Relaxed surfaces of HfTaSrLaO7 (Imma)

Miller indices refer to the conventional cell with roughly a = 7.6 Å, b = 7.5 Å, c = 10.7 Å. A slab's termination, or an adsorbate's site, needn't be the most stable one. Unless it was free, the lattice is the bulk crystal's, which may come from another functional.

A (010) slab (6 Hf, 6 La, 42 O, 6 Sr and 6 Ta atoms), relaxed in r2SCAN:
66
Lattice="7.5975 0 0 0 10.7488 0 0 0 27.8234" pbc="T T F"
O 1.59 9.547 7.995
O 6.007 9.547 7.995
Sr 3.799 0.159 8.211
Hf 0 10.631 8.389
O 1.474 1.517 8.696
O 6.124 1.517 8.696
La 1.92 8.1 9.938
La 5.678 8.1 9.938
O 3.799 2.198 9.973
O 3.799 6.485 10.137
O 0 6.941 10.066
O 3.799 9.519 10.083
O 0 9.969 10.22
Ta 1.831 2.462 10.29
Ta 5.766 2.462 10.29
O 0 3.219 10.283
O 2.297 4.007 11.429
O 5.301 4.007 11.429
O 1.593 1.256 11.663
O 6.005 1.256 11.663
Sr 0 5.369 11.828
Hf 3.799 5.427 11.821
Sr 3.799 10.539 12.169
Hf 0 10.55 12.164
O 2.247 6.649 12.47
O 5.35 6.649 12.47
O 1.526 9.299 12.496
O 6.072 9.299 12.496
O 0 0.862 13.912
O 3.799 1.464 13.912
La 1.965 2.846 13.912
La 5.632 2.846 13.912
O 0 4.009 13.912
O 3.799 4.5 13.912
O 0 7.36 13.912
Ta 1.904 7.875 13.912
Ta 5.694 7.875 13.912
O 3.799 8.591 13.912
O 1.526 9.299 15.327
O 6.072 9.299 15.327
O 2.247 6.649 15.354
O 5.35 6.649 15.354
Sr 3.799 10.539 15.654
Hf 0 10.55 15.659
Sr 0 5.369 15.995
Hf 3.799 5.427 16.002
O 1.593 1.256 16.16
O 6.005 1.256 16.16
O 2.297 4.007 16.394
O 5.301 4.007 16.394
Ta 1.831 2.462 17.533
Ta 5.766 2.462 17.533
O 0 3.219 17.54
O 0 9.969 17.603
O 3.799 6.485 17.686
O 3.799 9.519 17.741
O 0 6.941 17.757
O 3.799 2.198 17.851
La 1.92 8.1 17.886
La 5.678 8.1 17.886
O 1.474 1.517 19.127
O 6.124 1.517 19.127
Hf 0 10.631 19.435
Sr 3.799 0.159 19.612
O 1.59 9.547 19.828
O 6.007 9.547 19.828

A (100) slab (6 Hf, 6 La, 42 O, 6 Sr and 6 Ta atoms), relaxed in r2SCAN:
66
Lattice="7.5347 0 0 0 10.7488 0 0 0 27.0363" pbc="T T F"
O 0.381 8.819 7.419
O 3.392 8.819 7.418
La 5.655 7.527 7.818
Ta 1.887 7.846 7.999
O 0.48 6.328 8.176
O 3.293 6.328 8.176
O 5.654 5.775 9.518
O 5.654 8.83 9.541
Sr 3.805 10.528 9.517
Sr 7.503 10.528 9.518
O 1.887 0.985 9.75
O 5.654 1.506 9.751
O 1.887 4.286 9.769
Hf 0.105 5.205 9.822
Hf 3.668 5.205 9.822
O 1.887 8.481 9.762
O 4.232 3.693 11.106
O 7.076 3.693 11.106
O 0.419 6.506 11.242
O 3.354 6.506 11.242
La 1.887 2.35 11.443
Ta 5.654 2.321 11.441
La 5.654 7.845 11.654
Ta 1.887 7.89 11.697
O 4.177 1.073 11.965
O 7.131 1.073 11.965
O 0.421 9.08 11.991
O 3.352 9.08 11.991
O 1.887 0.477 13.492
O 5.654 2.991 13.492
O 1.887 3.588 13.492
Sr 3.863 4.849 13.492
Sr 7.445 4.849 13.492
O 5.654 6.51 13.492
O 1.887 7.136 13.492
O 5.654 9.565 13.492
Hf 3.788 10.575 13.492
Hf 7.519 10.574 13.492
O 4.177 1.073 15.018
O 7.131 1.073 15.018
O 0.421 9.08 14.992
O 3.352 9.08 14.992
La 5.654 7.845 15.329
Ta 1.887 7.89 15.287
La 1.887 2.35 15.54
Ta 5.654 2.321 15.543
O 0.419 6.506 15.741
O 3.354 6.506 15.741
O 4.232 3.693 15.877
O 7.076 3.693 15.877
O 1.887 0.985 17.233
O 5.654 1.506 17.232
O 1.887 4.286 17.214
Hf 0.105 5.205 17.162
Hf 3.668 5.205 17.162
O 1.887 8.481 17.221
O 5.654 8.83 17.442
O 5.654 5.775 17.466
Sr 3.805 10.528 17.467
Sr 7.503 10.528 17.466
O 0.48 6.328 18.808
O 3.293 6.328 18.808
Ta 1.887 7.846 18.984
La 5.655 7.527 19.165
O 0.381 8.819 19.564
O 3.392 8.819 19.565

A (101) slab (4 Hf, 4 La, 28 O, 4 Sr and 4 Ta atoms), relaxed in r2SCAN with the first 18 atoms held:
44
Lattice="7.5347 0 0 3.7674 6.5814 0 0 0 27.9426" pbc="T T F"
Ta 1.884 1.095 11.993
La 5.651 1.095 11.993
Hf 3.767 4.385 11.993
Hf 7.535 4.385 11.993
O 3.327 2.389 12.439
O 7.975 2.389 12.439
O 9.418 5.091 12.492
O 1.884 0.527 13.918
O 4.208 4.632 14.024
O 7.094 4.632 14.024
O 5.651 1.028 14.272
Sr 3.767 2.193 15.095
Sr 7.535 2.193 15.095
Ta 5.651 5.483 15.095
La 9.418 5.483 15.095
O 9.418 3.358 15.919
O 4.208 6.335 16.167
O 7.094 6.335 16.167
O 3.356 2.544 7.951
O 7.946 2.544 7.951
O 5.651 5.404 8.134
La 5.651 3.371 8.829
Sr 0.1 0.055 8.951
Sr 3.667 0.055 8.951
Ta 1.884 3.07 8.977
O 5.651 1.118 9.701
O 1.884 1.521 10.044
O 3.242 4.27 9.966
O 8.061 4.27 9.966
O 5.651 3.686 11.475
O 4.216 6.399 11.568
O 7.086 6.399 11.568
O 5.651 3.909 16.186
O 4.122 2.023 17.683
O 7.18 2.023 17.683
O 9.418 5.983 17.849
Hf 0.074 0.017 18.07
Hf 3.693 0.017 18.07
La 1.884 3.291 18.209
Ta 5.651 3.263 18.375
O 4.167 4.632 18.592
O 7.135 4.632 18.592
O 1.884 0.749 18.696
O 5.651 2.461 19.94

A (011) slab (4 Hf, 4 La, 28 O, 4 Sr and 4 Ta atoms), relaxed in r2SCAN with the first 17 atoms held:
44
Lattice="7.5834 0 0 -3.7775 6.5756 0 0 0 27.9797" pbc="T T F"
Ta 0.048 2.167 12.054
Hf 3.84 2.167 12.054
Sr -1.84 5.454 12.054
Ta 1.951 5.454 12.054
O 7.14 0.257 12.426
O 4.273 0.164 12.481
O 5.792 2.789 12.481
O 0.455 2.374 13.99
O 1.974 4.999 13.99
O 3.517 2.354 14.092
O -1.765 5.411 14.415
La -1.823 3.25 15.139
Hf 1.969 3.25 15.139
Sr -3.712 6.538 15.139
La 0.08 6.538 15.139
O 5.702 1.089 15.863
O 0.42 4.146 16.185
O 5.67 2.911 8.048
O 7.31 0.141 8.098
O 2.022 3.21 8.229
La 3.861 4.34 8.88
Hf 5.888 1.213 9
Sr 0.06 4.255 9.042
La 1.789 1.143 9.068
O -1.808 5.533 9.66
O 4.112 1.791 10.015
O -0.294 2.016 10.118
O 1.817 5.918 10.135
O 1.869 1.541 11.639
O 3.412 4.161 11.598
O 0.536 4.054 11.701
O 1.942 1.407 16.209
O 3.472 4.081 16.202
O -1.842 3.617 17.731
O -3.257 6.271 17.878
Ta 1.908 1.081 18.042
Hf 0.089 4.255 18.112
O -0.472 6.253 18.06
Sr 5.743 1.013 18.369
Ta 3.872 4.297 18.398
O 3.318 2.319 18.532
O 1.965 4.901 18.575
O 0.517 2.294 18.66
O 4.492 4.494 20.026
